Relaxed structures from a DFT study of Cl at the Σ7 (21-30)[0001] symmetric tilt grain boundary in hcp Ru

They can include metastable forms and reference structures, such as a clean host or a free molecule. Learned potentials proposed many of the starting structures, and made any amorphous part.

A slab (ClRu108, net moment 5.3 μB), relaxed in r2SCAN with the first 16 atoms held:
109
Lattice="4.2623 7.1544 0 -4.2623 7.1544 0 0 0 36.46" pbc="T T F"
Ru 1.067 2.347 16.278
Ru 1.067 9.502 16.278
Ru -1.064 6.462 17.182
Ru 3.198 6.462 17.182
Ru 1.067 4.999 17.436
Ru 1.067 12.153 17.436
Ru -1.064 8.826 17.639
Ru 3.198 8.826 17.639
Ru 1.067 2.718 18.807
Ru -1.064 4.32 18.838
Ru 1.067 9.873 18.807
Ru -1.064 11.473 18.838
Ru -3.195 7.293 19.244
Ru 1.067 7.293 19.244
Ru -1.064 8.841 20.022
Ru 3.198 8.842 20.022
Cl -2.122 10.519 4.604
Ru -1.064 11.625 6.448
Ru -1.064 4.455 6.508
Ru 1.062 2.842 6.715
Ru 1.071 10.028 6.766
Ru -1.061 6.938 7.326
Ru 3.197 6.922 7.319
Ru -3.209 5.436 7.579
Ru 1.064 5.445 7.599
Ru -1.054 2.347 8.138
Ru -1.063 9.506 8.155
Ru -3.196 8.011 8.429
Ru 1.067 8.002 8.437
Ru -1.065 4.932 9.03
Ru -1.06 12.085 9.032
Ru 1.063 3.41 9.305
Ru 1.065 10.566 9.304
Ru -1.068 7.471 9.894
Ru 3.201 7.47 9.896
Ru -3.194 5.95 10.216
Ru 1.067 5.945 10.213
Ru -1.064 2.875 10.796
Ru -1.066 10.031 10.794
Ru -3.195 8.493 11.063
Ru 1.069 8.49 11.066
Ru -1.064 5.438 11.725
Ru 3.197 5.44 11.728
Ru 1.07 3.91 11.997
Ru 1.067 11.061 11.992
Ru -1.065 7.978 12.537
Ru 3.199 7.979 12.537
Ru -3.195 6.455 12.91
Ru 1.066 6.458 12.91
Ru -1.065 3.385 13.449
Ru -1.063 10.539 13.451
Ru 1.067 1.853 13.683
Ru 1.067 9.008 13.682
Ru -1.064 5.929 14.387
Ru 3.198 5.929 14.383
Ru 1.066 4.4 14.677
Ru 1.067 11.557 14.681
Ru -1.064 8.487 15.116
Ru 3.198 8.488 15.116
Ru -3.195 6.969 15.552
Ru 1.067 6.969 15.553
Ru -1.064 3.917 16.167
Ru -1.064 11.072 16.166
Ru 1.067 4.815 20.316
Ru 1.067 11.97 20.316
Ru -1.064 6.303 20.596
Ru 3.198 6.303 20.596
Ru 1.067 2.237 21.374
Ru 1.067 9.391 21.374
Ru -1.064 3.786 21.547
Ru -1.064 10.94 21.547
Ru -3.195 6.846 22.091
Ru 1.067 6.846 22.091
Ru -1.064 8.364 22.531
Ru 3.198 8.364 22.531
Ru 1.067 4.298 23.026
Ru 1.067 11.452 23.026
Ru -1.064 5.836 23.304
Ru 3.198 5.836 23.304
Ru -3.195 8.879 23.977
Ru 1.067 8.879 23.977
Ru -1.064 3.268 24.227
Ru -1.064 10.422 24.227
Ru -3.195 6.34 24.779
Ru 1.067 6.34 24.779
Ru -1.064 7.862 25.15
Ru 3.198 7.862 25.15
Ru 1.067 3.786 25.695
Ru 1.067 10.94 25.695
Ru -1.064 5.312 25.961
Ru -1.064 12.466 25.961
Ru -3.195 8.411 26.614
Ru 1.067 8.412 26.614
Ru -1.064 2.787 26.908
Ru -1.064 9.942 26.908
Ru -3.195 5.828 27.437
Ru 1.067 5.828 27.437
Ru -1.064 7.342 27.794
Ru 3.198 7.342 27.794
Ru 1.067 3.289 28.35
Ru 1.067 10.444 28.35
Ru -1.064 4.815 28.642
Ru -1.064 11.97 28.643
Ru -3.196 7.734 29.193
Ru 1.067 7.734 29.193
Ru -1.064 2.222 29.443
Ru -1.064 9.376 29.443
Ru -3.195 5.504 29.959
Ru 1.066 5.503 29.959
